Relaxed structures: I-4 ZnGa2Se4(100) on P41212 SiO2(001)

2 cells of ZnGa2Se4(100) on 5 of SiO2(001), with [010] along [120]; the film is strained by +1.8% and +0.1% in the plane and −0.9% along its normal. The learned potential PET-MAD placed the film on the substrate, for up to three pairs of terminations. DFT then relaxed up to 6 Å on each side of the interface, with the rest of the substrate held and the rest of the film rigid, and the same atoms of each slab alone.

The interface (28 Ga, 110 O, 56 Se, 55 Si and 14 Zn atoms), relaxed in r2SCAN+rVV10:
263
Lattice="4.9536 9.9073 0 -9.9073 4.9536 0 0 0 51.84" pbc="T T F"
O -0.788 1.311 6.817
O -5.742 6.264 6.817
O -0.788 6.264 6.817
O -5.742 11.218 6.817
O -0.788 11.218 6.817
Si -9.432 5.897 7.561
Si -4.478 5.897 7.561
Si 0.475 5.897 7.561
Si -4.478 10.851 7.561
Si 0.475 10.851 7.561
O -8.805 4.433 7.728
O -3.851 4.433 7.728
O 1.103 4.433 7.728
O -3.851 9.386 7.728
O 1.103 9.386 7.728
O -3.611 1.916 8.497
O -8.564 6.87 8.497
O -3.611 6.87 8.497
O 1.343 6.87 8.497
O -3.611 11.824 8.497
Si -3.424 3.457 8.947
Si 1.529 3.457 8.947
Si -3.424 8.41 8.947
Si 1.529 8.41 8.947
Si -3.424 13.364 8.947
O -6.844 3.668 9.384
O -1.89 3.668 9.384
O -6.844 8.622 9.384
O -1.89 8.622 9.384
O 3.064 8.622 9.384
O -4.367 3.775 10.226
O 0.586 3.775 10.226
O -4.367 8.728 10.226
O 0.586 8.728 10.226
O -4.367 13.682 10.226
Si -5.907 3.99 10.659
Si -0.954 3.99 10.659
Si -5.907 8.944 10.659
Si -0.954 8.944 10.659
Si 4 8.944 10.659
O -6.117 5.529 11.098
O -1.163 5.529 11.098
O -6.117 10.483 11.098
O -1.163 10.483 11.098
O 3.79 10.483 11.098
O -1.302 3.046 11.917
O -6.256 7.999 11.917
O -1.303 7.999 11.917
O 3.651 7.999 11.917
O -1.303 12.953 11.917
Si -1.513 1.512 12.367
Si -6.466 6.466 12.367
Si -1.513 6.466 12.367
Si -6.466 11.42 12.367
Si -1.513 11.42 12.367
O -7.999 6.256 12.817
O -3.046 6.256 12.817
O 1.908 6.256 12.817
O -3.046 11.21 12.817
O 1.908 11.21 12.817
O -0.569 1.174 13.631
O -5.523 6.128 13.631
O -0.569 6.128 13.631
O -5.523 11.082 13.631
O -0.569 11.082 13.631
Si -8.943 5.918 14.081
Si -3.989 5.918 14.081
Si 0.964 5.918 14.081
Si -3.989 10.872 14.081
Si 0.964 10.872 14.081
O -8.733 4.385 14.531
O -3.779 4.385 14.531
O 1.174 4.385 14.531
O -3.779 9.338 14.531
O 1.174 9.338 14.531
O -3.651 1.908 15.345
O -8.605 6.862 15.345
O -3.651 6.862 15.345
O 1.302 6.862 15.345
O -3.651 11.815 15.345
Si -3.441 3.441 15.795
Si 1.512 3.441 15.795
Si -3.441 8.395 15.795
Si 1.513 8.395 15.795
Si -3.441 13.348 15.795
O -6.862 3.651 16.245
O -1.908 3.651 16.245
O -6.862 8.605 16.245
O -1.908 8.605 16.245
O 3.046 8.605 16.245
O -4.385 3.779 17.059
O 0.569 3.779 17.059
O -4.385 8.733 17.059
O 0.569 8.733 17.059
O -4.385 13.687 17.059
Si -5.918 3.989 17.509
Si -0.964 3.989 17.509
Si -5.918 8.943 17.509
Si -0.964 8.943 17.509
Si 3.989 8.943 17.509
O -6.128 5.523 17.959
O -1.174 5.523 17.959
O -6.128 10.476 17.959
O -1.174 10.476 17.959
O 3.779 10.476 17.959
O -1.302 3.046 18.773
O -6.256 7.999 18.773
O -1.303 7.999 18.773
O 3.651 7.999 18.773
O -1.303 12.953 18.773
Si -1.513 1.512 19.223
Si -6.466 6.466 19.223
Si -1.513 6.466 19.223
Si -6.466 11.42 19.223
Si -1.513 11.42 19.223
O -3.068 11.067 19.51
O -3.057 6.253 19.613
O 1.904 6.386 19.684
O 1.892 11.331 19.702
O -7.969 6.298 19.814
O -0.598 1.091 20.464
O -5.497 6.074 20.485
O -0.57 6.168 20.506
O -0.624 10.976 20.46
O -5.474 11.101 20.486
Si -3.938 5.913 20.909
Si -3.912 10.862 20.866
Si 0.914 10.901 20.913
Si -9.008 6.043 21.038
Si 0.983 6.075 20.974
O 1.297 9.41 21.344
O -3.624 4.397 21.382
O 1.375 4.567 21.376
O -3.737 9.406 21.54
O -8.717 4.588 21.672
O -3.214 11.938 21.864
O 0.943 2.171 22.224
O -3.59 6.869 22.153
O 0.915 11.862 22.203
O 1.269 7.031 22.25
Si -3.591 3.41 22.665
Si 1.16 3.701 22.716
Si 1.366 8.58 22.728
Si -3.632 13.249 22.675
Si -3.637 8.364 22.776
O -2.169 3.189 23.329
O -0.045 4.432 23.52
O 2.733 8.954 23.484
O -4.91 12.799 23.488
O -7.437 8.626 23.624
O -7.344 3.784 23.686
O -4.715 4.083 23.69
O -4.901 8.474 23.741
O -2.344 8.592 23.686
O 0.158 9.022 23.691
Si -6.12 4.745 23.845
O -6.292 6.26 24.103
Si -6.24 7.943 24.444
Si -1.234 3.851 24.493
Si 3.857 8.403 24.517
Si -1.103 8.825 24.68
O -2.323 4.666 25.348
O 4.576 9.305 25.6
Se 0.102 2.429 25.716
Se 3.107 6.593 25.682
Se -0.528 6.8 25.655
Se 1.641 11.151 25.715
O -1.366 9.946 25.769
O -6.303 8.15 25.987
Ga -2.26 5.561 26.974
Ga -0.173 10.58 27.044
Zn -7.828 8.262 27.091
Ga -1.645 1.821 27.239
Ga 1.298 7.17 27.156
Zn -5.31 13.226 27.22
Se -3.397 7.475 28.021
Se -0.973 12.56 28.202
Se -7.142 6.165 28.275
Se -4.472 11.187 28.281
Se 1.489 5.154 28.527
Se -1.944 3.831 28.593
Se 0.546 8.9 28.636
Se 3.926 9.979 28.785
Ga -5.212 6.873 29.583
Zn -1.554 8.097 29.638
Zn -4.054 3.251 29.715
Ga -6.373 10.615 29.722
Ga -8.876 5.639 29.849
Ga -2.701 11.878 29.761
Se 2.827 7.575 31.043
Se 0.345 2.663 31.052
Se -0.842 6.196 31.058
Se -5.68 8.751 31.073
Se 1.624 11.204 31.068
Se -4.703 5.104 31.166
Se -2.181 9.973 31.153
Se -3.179 13.731 31.245
Ga -1.48 1.965 32.484
Ga -2.719 5.677 32.471
Ga 0.997 6.919 32.484
Zn -7.68 8.162 32.476
Ga -0.242 10.63 32.471
Zn -5.203 13.115 32.476
Se -7.016 6.198 33.797
Se -3.39 7.61 33.761
Se -4.54 11.152 33.797
Se -0.914 12.564 33.761
Se -1.996 3.866 33.902
Se 1.516 5.047 33.939
Se 0.48 8.819 33.902
Se 3.993 10.001 33.939
Zn -3.965 3.208 35.218
Ga -8.911 5.677 35.213
Ga -5.196 6.919 35.226
Zn -1.488 8.161 35.218
Ga -6.434 10.63 35.213
Ga -2.719 11.872 35.226
Se 0.325 2.656 36.502
Se -0.824 6.198 36.538
Se 2.802 7.61 36.502
Se 1.652 11.152 36.538
Se -5.712 8.819 36.644
Se -3.235 13.773 36.644
Se -4.676 5.047 36.681
Se -2.199 10.001 36.681
Ga -1.48 1.965 37.968
Ga -2.719 5.677 37.955
Ga 0.997 6.919 37.968
Zn -7.68 8.162 37.959
Ga -0.242 10.63 37.955
Zn -5.203 13.115 37.959
Se -3.39 7.61 39.244
Se -0.914 12.564 39.244
Se -7.016 6.198 39.28
Se -4.54 11.152 39.28
Se -2.009 3.867 39.388
Se 1.542 5.048 39.417
Se 0.468 8.821 39.388
Se 4.019 10.002 39.417
Zn -4.006 3.222 40.698
Ga -8.884 5.688 40.715
Ga -5.204 6.944 40.708
Zn -1.529 8.175 40.698
Ga -6.407 10.642 40.715
Ga -2.727 11.897 40.708
Se 0.255 2.621 41.983
Se -0.729 6.269 41.994
Se 2.732 7.575 41.983
Se 1.747 11.223 41.994
Se -4.68 5.083 42.207
Se -5.706 8.813 42.165
Se -2.203 10.037 42.207
Se -3.229 13.767 42.165
Ga -2.472 5.193 43.117
Ga 0.005 10.146 43.117
Zn -7.918 8.665 43.209
Zn -5.441 13.619 43.209
Ga -1.426 1.916 43.687
Ga 1.05 6.869 43.687
Se -2.168 3.825 44.931
Se 0.309 8.778 44.931
Se 1.709 5.101 45.032
Se 4.186 10.055 45.032

The strained slab of I-4 ZnGa2Se4(100) alone (28 Ga, 56 Se and 14 Zn atoms), relaxed in r2SCAN+rVV10:
98
Lattice="4.9536 9.9073 0 -9.9073 4.9536 0 0 0 33.6" pbc="T T F"
Se 0.405 2.499 6.995
Se 2.882 7.452 6.994
Se -0.892 6.386 7.111
Se 1.585 11.34 7.111
Ga -1.399 1.973 8.341
Ga 1.078 6.927 8.34
Zn -8.235 8.085 8.823
Zn -5.758 13.038 8.823
Ga -2.158 5.787 8.922
Ga 0.319 10.74 8.922
Se -3.42 7.615 9.812
Se -0.942 12.568 9.812
Se -7.02 6.213 9.855
Se -4.542 11.167 9.855
Se -2.003 3.753 10.039
Se 0.473 8.706 10.039
Se 1.508 5.164 10.054
Se 3.984 10.117 10.054
Zn -4.014 3.259 11.336
Ga -8.894 5.659 11.311
Ga -5.218 6.926 11.308
Zn -1.538 8.213 11.336
Ga -6.417 10.613 11.311
Ga -2.741 11.88 11.308
Se 0.344 2.657 12.604
Se -0.838 6.221 12.63
Se 2.821 7.61 12.604
Se 1.639 11.175 12.63
Se -5.692 8.815 12.745
Se -3.215 13.768 12.745
Se -4.695 5.086 12.79
Se -2.218 10.039 12.79
Ga -2.715 5.692 14.048
Ga -0.238 10.645 14.048
Ga -1.476 1.98 14.061
Ga 1.001 6.934 14.061
Zn -7.676 8.176 14.052
Zn -5.199 13.13 14.052
Se -3.386 7.625 15.337
Se -0.909 12.578 15.337
Se -7.012 6.213 15.373
Se -4.535 11.167 15.373
Se -1.992 3.881 15.478
Se 1.52 5.062 15.515
Se 0.484 8.834 15.478
Se 3.997 10.015 15.515
Zn -3.961 3.223 16.794
Ga -8.907 5.692 16.789
Ga -5.191 6.934 16.802
Zn -1.484 8.176 16.794
Ga -6.43 10.645 16.789
Ga -2.715 11.887 16.802
Se 0.329 2.671 18.079
Se -0.82 6.213 18.115
Se 2.806 7.625 18.079
Se 1.657 11.167 18.115
Se -5.708 8.834 18.22
Se -3.231 13.788 18.22
Se -4.672 5.062 18.257
Se -2.195 10.015 18.257
Ga -1.476 1.98 19.544
Ga -2.715 5.692 19.531
Ga 1.001 6.934 19.544
Zn -7.676 8.176 19.535
Ga -0.238 10.645 19.531
Zn -5.199 13.13 19.535
Se -3.386 7.625 20.82
Se -0.909 12.578 20.82
Se -7.012 6.213 20.856
Se -4.535 11.167 20.856
Se -2.005 3.882 20.964
Se 1.546 5.063 20.993
Se 0.472 8.835 20.964
Se 4.023 10.017 20.993
Zn -4.002 3.236 22.274
Ga -8.88 5.703 22.292
Ga -5.2 6.958 22.284
Zn -1.525 8.19 22.274
Ga -6.403 10.657 22.292
Ga -2.723 11.912 22.284
Se 0.259 2.636 23.559
Se -0.725 6.284 23.57
Se 2.736 7.589 23.559
Se 1.752 11.238 23.57
Se -5.701 8.828 23.741
Se -3.224 13.782 23.741
Se -4.676 5.098 23.783
Se -2.199 10.052 23.783
Ga -2.467 5.208 24.693
Ga 0.009 10.161 24.693
Zn -7.913 8.68 24.785
Zn -5.437 13.634 24.785
Ga -1.422 1.931 25.263
Ga 1.055 6.884 25.263
Se -2.164 3.84 26.507
Se 0.313 8.793 26.507
Se 1.713 5.116 26.609
Se 4.19 10.07 26.609

The interface (28 Ga, 110 O, 56 Se, 55 Si and 14 Zn atoms), relaxed in r2SCAN+rVV10:
263
Lattice="4.9536 9.9073 0 -9.9073 4.9536 0 0 0 51.84" pbc="T T F"
O -1.911 1.301 6.611
O -6.865 6.255 6.611
O -1.911 6.255 6.611
O 3.043 6.255 6.611
O -1.911 11.208 6.611
Si -8.001 5.896 7.536
Si -3.047 5.896 7.536
Si 1.906 5.896 7.536
Si -3.047 10.85 7.536
Si 1.906 10.85 7.536
O -8.646 4.457 7.836
O -3.693 4.457 7.836
O 1.261 4.457 7.836
O -3.693 9.41 7.836
O 1.261 9.41 7.836
O -3.732 1.936 8.608
O -8.686 6.889 8.608
O -3.732 6.889 8.608
O 1.221 6.889 8.608
O -3.732 11.843 8.608
Si -3.45 3.454 9.083
Si 1.504 3.454 9.083
Si -3.45 8.407 9.083
Si 1.504 8.407 9.083
Si -3.45 13.361 9.083
O -6.868 3.633 9.555
O -1.915 3.633 9.555
O -6.868 8.587 9.555
O -1.915 8.587 9.555
O 3.039 8.587 9.555
O -4.394 3.786 10.344
O 0.56 3.786 10.344
O -4.394 8.74 10.344
O 0.56 8.74 10.344
O -4.394 13.693 10.344
Si -5.921 3.989 10.811
Si -0.968 3.989 10.811
Si -5.922 8.943 10.811
Si -0.968 8.943 10.811
Si 3.986 8.942 10.811
O -6.139 5.525 11.254
O -1.185 5.525 11.254
O -6.139 10.479 11.254
O -1.185 10.478 11.254
O 3.769 10.479 11.254
O -1.302 3.046 12.075
O -6.256 7.999 12.075
O -1.303 7.999 12.075
O 3.651 7.999 12.075
O -1.303 12.953 12.075
Si -1.513 1.512 12.525
Si -6.466 6.466 12.525
Si -1.513 6.466 12.525
Si -6.466 11.42 12.525
Si -1.513 11.42 12.525
O -7.999 6.256 12.975
O -3.046 6.256 12.975
O 1.908 6.256 12.975
O -3.046 11.21 12.975
O 1.908 11.21 12.975
O -0.569 1.174 13.789
O -5.523 6.128 13.789
O -0.569 6.128 13.789
O -5.523 11.082 13.789
O -0.569 11.082 13.789
Si -8.943 5.918 14.239
Si -3.989 5.918 14.239
Si 0.964 5.918 14.239
Si -3.989 10.872 14.239
Si 0.964 10.872 14.239
O -8.733 4.385 14.689
O -3.779 4.385 14.689
O 1.174 4.385 14.689
O -3.779 9.338 14.689
O 1.174 9.338 14.689
O -3.651 1.908 15.503
O -8.605 6.862 15.503
O -3.651 6.862 15.503
O 1.302 6.862 15.503
O -3.651 11.815 15.503
Si -3.441 3.441 15.953
Si 1.512 3.441 15.953
Si -3.441 8.395 15.953
Si 1.513 8.395 15.953
Si -3.441 13.348 15.953
O -6.862 3.651 16.403
O -1.908 3.651 16.403
O -6.862 8.605 16.403
O -1.908 8.605 16.403
O 3.046 8.605 16.403
O -4.385 3.779 17.217
O 0.569 3.779 17.217
O -4.385 8.733 17.217
O 0.569 8.733 17.217
O -4.385 13.687 17.217
Si -5.918 3.989 17.667
Si -0.964 3.989 17.667
Si -5.918 8.943 17.667
Si -0.964 8.943 17.667
Si 3.989 8.943 17.667
O -6.128 5.523 18.116
O -1.174 5.523 18.116
O -6.128 10.476 18.116
O -1.174 10.476 18.116
O 3.779 10.476 18.116
O -1.302 3.046 18.93
O -6.256 7.999 18.93
O -1.303 7.999 18.93
O 3.651 7.999 18.93
O -1.303 12.953 18.93
Si -1.513 1.512 19.38
Si -6.466 6.466 19.38
Si -1.513 6.466 19.38
Si -6.466 11.42 19.38
Si -1.513 11.42 19.38
O -3.063 6.134 19.684
O -3.055 11.304 19.811
O 1.897 11.27 19.848
O 1.919 6.244 19.869
O -7.982 6.271 19.926
O -5.504 6.203 20.642
O -0.572 10.935 20.605
O -5.473 11.013 20.635
O -0.602 1.238 20.662
O -0.592 6.177 20.664
Si -3.973 5.852 20.982
Si 0.936 5.93 21.111
Si -3.915 10.874 21.104
Si 0.966 10.857 21.099
Si -8.996 5.987 21.154
O -3.972 4.305 21.433
O 1.072 4.406 21.595
O -3.35 9.416 21.55
O 1.478 9.383 21.564
O -3.983 14.335 21.572
O -3.352 6.767 22.145
O 1.282 6.896 22.359
O 1.037 11.8 22.404
O -3.634 11.882 22.359
O -8.769 6.921 22.459
Si -3.43 8.273 22.712
Si -3.791 3.45 22.79
Si 1.448 8.412 22.848
Si -3.546 13.429 22.82
Si 1.227 3.519 22.938
O -2.261 3.651 23.26
O -7.107 4.054 23.346
O -4.884 8.51 23.301
O -7.236 8.757 23.574
O 2.832 8.445 23.727
O -2.193 8.304 23.768
O 0.28 8.941 23.802
O -4.747 3.901 23.995
O 0.086 3.938 24.024
O -5.922 6.317 24.093
O -4.555 13.578 24.101
Si -6.029 7.932 24.337
Si -6.088 4.724 24.424
Si -1.408 3.754 24.604
Si -0.923 8.43 24.747
Si -5.886 12.947 24.657
O -1.588 2.647 25.741
Se 0.693 6.595 25.741
O -6.552 4.527 25.942
Se -2.844 5.33 25.876
O -5.874 12.066 25.907
Se -7.981 7.555 26.031
Se -4.467 8.871 25.984
O -1.104 9.172 26.11
Ga 1.164 4.626 27.174
Ga -7.152 5.684 27.238
Ga -2.347 3.429 27.277
Zn -5.138 10.831 27.26
Ga -3.612 7.168 27.392
Zn -0.029 8.221 27.434
Se -4.334 2.557 28.323
Se -9.216 5.024 28.36
Se -3.001 11.388 28.411
Se 2.032 8.966 28.48
Se -0.579 4.027 28.749
Se -5.442 6.379 28.746
Se -6.911 10.094 28.692
Se -1.814 7.521 28.917
Zn 0.117 1.962 29.868
Zn -4.854 4.367 29.943
Ga 1.31 10.758 29.91
Ga -3.662 13.177 29.9
Ga 2.506 7.101 29.961
Ga -2.442 9.584 29.956
Se 0.586 6.375 31.24
Se -7.877 7.664 31.239
Se -4.372 8.851 31.226
Se -2.937 5.17 31.263
Se -1.78 1.36 31.357
Se -6.768 3.792 31.387
Se -0.583 10.276 31.353
Se -5.545 12.719 31.358
Ga -2.417 3.308 32.661
Ga 1.295 4.546 32.674
Ga -7.37 5.785 32.661
Ga -3.659 7.023 32.674
Zn 0.052 8.254 32.666
Zn -4.901 10.731 32.666
Se -4.35 2.636 33.95
Se -9.303 5.113 33.95
Se 2.016 8.918 33.986
Se -2.938 11.394 33.986
Se -0.606 4.03 34.092
Se -5.559 6.507 34.092
Se -1.787 7.542 34.129
Se -6.74 10.019 34.129
Zn 0.052 2.062 35.407
Zn -4.901 4.539 35.407
Ga 2.537 7.023 35.403
Ga -2.417 9.5 35.403
Ga 1.295 10.738 35.416
Ga -3.659 13.215 35.416
Se -2.938 5.202 36.728
Se 0.604 6.351 36.692
Se -7.892 7.679 36.728
Se -4.35 8.828 36.692
Se -0.606 10.222 36.833
Se -5.559 12.699 36.833
Se -1.787 1.35 36.87
Se -6.74 3.827 36.87
Ga -2.417 3.308 38.144
Ga -7.37 5.785 38.144
Zn 0.052 8.254 38.149
Zn -4.901 10.731 38.149
Ga 1.295 4.546 38.157
Ga -3.659 7.023 38.157
Se -4.35 2.636 39.434
Se -9.303 5.113 39.434
Se 2.016 8.918 39.47
Se -2.938 11.394 39.47
Se -0.607 4.018 39.577
Se -5.56 6.495 39.577
Se -1.788 7.569 39.607
Se -6.742 10.046 39.607
Zn 0.038 2.021 40.887
Zn -4.915 4.498 40.887
Ga 2.526 7.05 40.905
Ga -2.428 9.527 40.905
Ga 1.27 10.73 40.898
Ga -3.683 13.207 40.898
Se -3.009 5.297 42.184
Se 0.639 6.281 42.172
Se -7.963 7.774 42.184
Se -4.315 8.758 42.172
Se -1.823 1.347 42.396
Se -6.777 3.824 42.396
Se -0.6 10.228 42.355
Se -5.553 12.705 42.355
Ga -1.933 3.555 43.307
Ga -6.886 6.032 43.307
Zn -0.452 8.016 43.398
Zn -5.405 10.493 43.398
Ga 1.344 4.6 43.877
Ga -3.609 7.077 43.877
Se -0.565 3.859 45.12
Se -5.518 6.336 45.12
Se -1.841 7.736 45.222
Se -6.795 10.213 45.222
